Relaxed crystal structures

Li2AgVO4 (I-42m), relaxed in r2SCAN+rVV10:
{"group": "I-42m", "cell": {"a": 4.867, "c": 7.803}, "sites": [["Ag", "2a", 0, 0, 0], ["Li", "4d", 0, 0.5, 0.25], ["V", "2b", 0, 0, 0.5], ["O", "8i", 0.2012, 0.2012, 0.3697]]}

GaAl3As4 (I-42m), relaxed in r2SCAN+rVV10:
{"group": "I-42m", "cell": {"a": 5.661, "c": 11.322}, "sites": [["Al", "2a", 0, 0, 0], ["Al", "4d", 0, 0.5, 0.25], ["Ga", "2b", 0, 0, 0.5], ["As", "8i", 0.2501, 0.2501, 0.3749]]}

BeAl2SiAs4 (I-42m), relaxed in r2SCAN+rVV10:
{"group": "I-42m", "cell": {"a": 5.489, "c": 11.032}, "sites": [["Be", "2a", 0, 0, 0], ["Al", "4d", 0, 0.5, 0.25], ["Si", "2b", 0, 0, 0.5], ["As", "8i", 0.2564, 0.2564, 0.383]]}

Na2TlVO4 (I-42m), relaxed in r2SCAN+rVV10:
{"group": "I-42m", "cell": {"a": 5.75, "c": 7.295}, "sites": [["Tl", "2a", 0, 0, 0], ["Na", "4d", 0, 0.5, 0.25], ["V", "2b", 0, 0, 0.5], ["O", "8i", 0.1729, 0.1729, 0.3648]]}

K2TlVO4 (I-42m), relaxed in r2SCAN+rVV10:
{"group": "I-42m", "cell": {"a": 5.564, "c": 10.289}, "sites": [["Tl", "2a", 0, 0, 0], ["K", "4d", 0, 0.5, 0.25], ["V", "2b", 0, 0, 0.5], ["O", "8i", 0.179, 0.179, 0.4042]]}

Tl3VO4 (I-42m), relaxed in r2SCAN+rVV10:
{"group": "I-42m", "cell": {"a": 5.569, "c": 10.555}, "sites": [["Tl", "2a", 0, 0, 0], ["Tl", "4d", 0, 0.5, 0.25], ["V", "2b", 0, 0, 0.5], ["O", "8i", 0.1786, 0.1786, 0.4064]]}

Li2TlVO4 (I-42m), relaxed in r2SCAN+rVV10:
{"group": "I-42m", "cell": {"a": 5.343, "c": 7.266}, "sites": [["Tl", "2a", 0, 0, 0], ["Li", "4d", 0, 0.5, 0.25], ["V", "2b", 0, 0, 0.5], ["O", "8i", 0.1814, 0.1814, 0.3571]]}

Ag3AsO4 (I-42m), relaxed in r2SCAN+rVV10:
{"group": "I-42m", "cell": {"a": 4.957, "c": 9.845}, "sites": [["Ag", "2a", 0, 0, 0], ["Ag", "4d", 0, 0.5, 0.25], ["As", "2b", 0, 0, 0.5], ["O", "8i", 0.1976, 0.1976, 0.4006]]}
